Relaxed structures: Fm-3m Pt(111) on P63/mmc InGaO3(0001)

8 cells of Pt(111) on 6 of InGaO3(0001), with [10-1] along [01-10]; the film is strained by +3.4% and +3.4% in the plane and −4.0% along its normal. The learned potential PET-MAD placed the film on the substrate, for up to three pairs of terminations. DFT then relaxed up to 6 Å on each side of the interface, with the rest of the substrate held and the rest of the film rigid, and the same atoms of each slab alone.

The interface (Ga18In18O54Pt48), relaxed in r2SCAN+rVV10:
138
Lattice="-4.9823 -2.8765 0 4.9823 -8.6296 0 0 0 44.8" pbc="T T F"
O 1.264 -8.862 6.558
O -0.396 -5.986 6.558
O -2.057 -3.109 6.558
Ga 0.373 -7.459 7.259
Ga -1.288 -4.582 7.259
Ga -2.949 -1.706 7.259
O 0.043 -7.645 9.04
O -1.617 -4.769 9.04
O -3.278 -1.892 9.04
O 3.28 -7.694 9.123
O 1.619 -4.818 9.123
O -0.042 -1.941 9.123
In 3.279 -5.777 10.078
In 1.618 -2.9 10.078
In -0.042 -0.024 10.078
In 1.691 -8.611 10.235
In 0.03 -5.734 10.235
In -1.631 -2.858 10.235
O 0.01 -9.581 11.165
O 3.31 -9.593 11.242
O -1.651 -6.705 11.165
O 1.65 -6.716 11.242
O -3.312 -3.828 11.165
O -0.011 -3.84 11.242
Ga 0 -9.588 13.159
O 1.661 -8.629 13.159
Ga -1.661 -6.712 13.159
Ga 1.661 -6.712 13.159
O 0 -5.753 13.159
O 3.321 -5.753 13.159
Ga -3.322 -3.835 13.159
Ga 0 -3.835 13.159
O -1.661 -2.876 13.159
O 1.661 -2.876 13.159
Ga -1.661 -0.959 13.159
O 0 0 13.159
O 0 -9.588 15.114
O -1.661 -6.712 15.114
O 1.661 -6.712 15.114
O -3.322 -3.835 15.114
O 0 -3.835 15.114
O -1.661 -0.959 15.114
In 1.661 -8.629 16.166
In 0 -5.753 16.166
In 3.321 -5.753 16.166
In -1.661 -2.876 16.166
In 1.661 -2.876 16.166
In 0 0 16.166
O 0 -7.671 17.217
O 3.322 -7.671 17.217
O -1.661 -4.794 17.217
O 1.661 -4.794 17.217
O -3.321 -1.918 17.217
O 0 -1.918 17.217
O 1.661 -8.629 19.173
Ga 0 -7.671 19.173
Ga 3.322 -7.671 19.173
O 0 -5.753 19.173
O 3.321 -5.753 19.173
Ga -1.661 -4.794 19.173
Ga 1.661 -4.794 19.173
O -1.661 -2.876 19.173
O 1.661 -2.876 19.173
Ga -3.321 -1.918 19.173
Ga 0 -1.918 19.173
O 0 0 19.173
O 3.371 -7.659 21.103
O 1.68 -4.783 21.08
O 0.036 -1.881 21.103
O -0.039 -7.671 21.152
O -1.679 -4.827 21.152
O -3.343 -1.93 21.163
In 3.283 -5.768 22.108
In 1.63 -2.902 22.108
In 1.724 -8.596 22.211
In 0.013 -5.747 22.208
In -1.599 -2.838 22.211
In -0.007 -0.004 22.189
O 1.65 -6.678 23.155
O 0.026 -3.862 23.156
O -1.623 -0.937 23.201
O 0.029 -9.503 23.288
O -3.231 -3.851 23.288
O -1.802 -6.794 23.413
Ga 2.465 -4.328 25.046
Ga -0.093 -9.467 25.1
Ga -3.258 -3.966 25.101
O 3.03 -6.182 25.337
O 1.143 -2.907 25.332
O 0.364 -11.294 25.401
Pt 0.578 -8.345 27.237
Pt -1.933 -3.952 27.234
Pt 2.924 -6.813 27.293
Pt 0.643 -2.716 27.31
Pt -1.811 -6.825 27.401
Pt 0.524 -5.447 27.363
Pt -4.438 -2.576 27.404
Pt -1.951 -1.127 27.383
Pt -0.241 -9.736 29.545
Pt 2.279 -8.234 29.495
Pt -0.265 -3.981 29.547
Pt -2.753 -2.554 29.548
Pt -0.234 -1.17 29.511
Pt -0.185 -6.884 29.588
Pt -2.708 -5.423 29.578
Pt 2.251 -5.383 29.575
Pt 1.452 -9.721 31.709
Pt -1.038 -8.314 31.721
Pt 3.945 -8.321 31.713
Pt 1.473 -6.883 31.725
Pt -1.048 -5.422 31.738
Pt -3.56 -3.979 31.701
Pt 1.438 -3.995 31.745
Pt -1.057 -2.553 31.716
Pt 0.616 -8.316 33.87
Pt -1.875 -6.878 33.87
Pt 3.107 -6.878 33.87
Pt 0.616 -5.44 33.87
Pt -1.875 -4.002 33.87
Pt -4.366 -2.563 33.87
Pt 0.616 -2.563 33.87
Pt -1.875 -1.125 33.87
Pt -0.213 -9.753 36.027
Pt 2.278 -8.314 36.027
Pt -0.213 -6.876 36.027
Pt -2.704 -5.438 36.027
Pt 2.278 -5.438 36.027
Pt -0.213 -4 36.027
Pt -2.704 -2.561 36.027
Pt -0.213 -1.123 36.027
Pt 1.448 -9.75 38.22
Pt -1.043 -8.312 38.22
Pt 3.939 -8.311 38.22
Pt 1.448 -6.873 38.22
Pt -1.043 -5.435 38.22
Pt -3.534 -3.997 38.22
Pt 1.448 -3.997 38.22
Pt -1.043 -2.558 38.22

The strained slab of Fm-3m Pt(111) alone (Pt48), relaxed in r2SCAN+rVV10:
48
Lattice="-4.9823 -2.8765 0 4.9823 -8.6296 0 0 0 24" pbc="T T F"
Pt 0.62 -8.294 6.594
Pt -1.871 -6.854 6.594
Pt 3.112 -6.857 6.594
Pt 0.62 -5.417 6.594
Pt -1.872 -3.976 6.593
Pt -4.364 -2.54 6.593
Pt 0.62 -2.541 6.593
Pt -1.871 -1.105 6.593
Pt -0.212 -9.737 8.79
Pt 2.279 -8.299 8.79
Pt -0.212 -6.86 8.79
Pt -2.703 -5.422 8.79
Pt 2.28 -5.422 8.79
Pt -0.212 -3.984 8.79
Pt -2.704 -2.546 8.791
Pt -0.212 -1.108 8.79
Pt 1.45 -9.745 10.936
Pt -1.04 -8.306 10.936
Pt 3.942 -8.307 10.936
Pt 1.451 -6.868 10.936
Pt -1.041 -5.43 10.936
Pt -3.532 -3.992 10.936
Pt 1.451 -3.992 10.936
Pt -1.041 -2.554 10.936
Pt 0.619 -8.306 13.081
Pt -1.872 -6.867 13.081
Pt 3.11 -6.867 13.081
Pt 0.619 -5.429 13.081
Pt -1.872 -3.991 13.081
Pt -4.363 -2.553 13.081
Pt 0.619 -2.553 13.081
Pt -1.872 -1.115 13.081
Pt -0.21 -9.742 15.238
Pt 2.281 -8.304 15.238
Pt -0.21 -6.865 15.238
Pt -2.701 -5.427 15.238
Pt 2.281 -5.427 15.238
Pt -0.21 -3.989 15.238
Pt -2.701 -2.551 15.238
Pt -0.21 -1.112 15.238
Pt 1.451 -9.739 17.431
Pt -1.04 -8.301 17.431
Pt 3.942 -8.301 17.431
Pt 1.451 -6.862 17.431
Pt -1.04 -5.424 17.431
Pt -3.531 -3.986 17.431
Pt 1.451 -3.986 17.431
Pt -1.04 -2.548 17.431
